Relaxed point defects in LaNbHfO6 (Pna21)

Each is one defect in a periodic cell, named by the atoms that it adds and removes. Nearby atoms may have rearranged, and its site needn't be the most stable one. Unless it was free, the lattice is the bulk crystal's, which may come from another functional.

One O vacancy (Hf8La8Nb8O47), relaxed in HSE06:
71
Lattice="0 5.4971 -7.7012 0 0 -15.4025 -11.3311 0 0" pbc="T T T"
O -2.342 3.557 -19.72
O -8.005 4.787 -19.723
O -5.425 4.104 -19.524
O -11.094 4.241 -19.525
Nb -7.31 3.042 -19.196
Nb -1.649 5.309 -19.218
O -7.033 3.665 -17.365
O -1.386 4.695 -17.379
La -10.902 3.031 -17.31
O -4.075 3.132 -17.25
O -9.732 5.233 -17.265
La -5.215 5.313 -17.324
O -3.417 0.717 -15.904
O -9.039 2.025 -15.878
O -0.298 1.343 -15.673
O -5.969 1.475 -15.661
Hf -7.313 2.96 -15.451
Nb -9.74 0.268 -15.358
Nb -4.018 2.521 -15.356
Hf -1.644 5.348 -15.44
O -11.065 4.308 -15.121
O -8.078 4.879 -14.96
O -2.461 3.494 -14.927
La -6.147 0.287 -13.461
O -9.988 0.909 -13.527
O -4.341 1.989 -13.527
La -0.484 2.561 -13.465
O -1.645 0.352 -13.42
O -7.278 2.529 -13.418
O -2.34 3.561 -12.015
O -8.005 4.791 -12.004
O -5.429 4.113 -11.807
O -11.088 4.241 -11.823
Hf -9.735 0.249 -11.591
Hf -4.067 2.611 -11.576
Nb -7.311 3.033 -11.502
Nb -1.643 5.311 -11.51
O -0.298 1.282 -11.275
O -5.965 1.565 -11.274
O -3.253 0.717 -11.111
O -8.918 2.133 -11.104
O -7.056 3.636 -9.664
O -1.377 4.677 -9.677
La -10.892 3.02 -9.611
O -4.087 3.092 -9.552
O -9.74 5.23 -9.56
La -5.245 5.31 -9.595
O -3.367 0.814 -8.178
O -9.026 2.022 -8.171
O -0.268 1.348 -7.966
O -5.949 1.464 -7.945
Nb -9.706 0.267 -7.657
Hf -7.307 2.986 -7.727
Hf -1.661 5.326 -7.748
Nb -4.068 2.553 -7.642
O -5.42 4.015 -7.401
O -11.08 4.301 -7.416
O -2.454 3.44 -7.236
O -8.13 4.871 -7.24
O -9.969 0.894 -5.825
O -4.324 1.932 -5.808
La -0.471 2.554 -5.762
La -6.171 0.299 -5.724
O -1.626 0.358 -5.709
O -7.303 2.481 -5.698
Hf -9.734 0.251 -3.881
Hf -4.064 2.597 -3.869
O -0.292 1.285 -3.564
O -5.965 1.567 -3.557
O -3.242 0.715 -3.389
O -8.913 2.141 -3.384
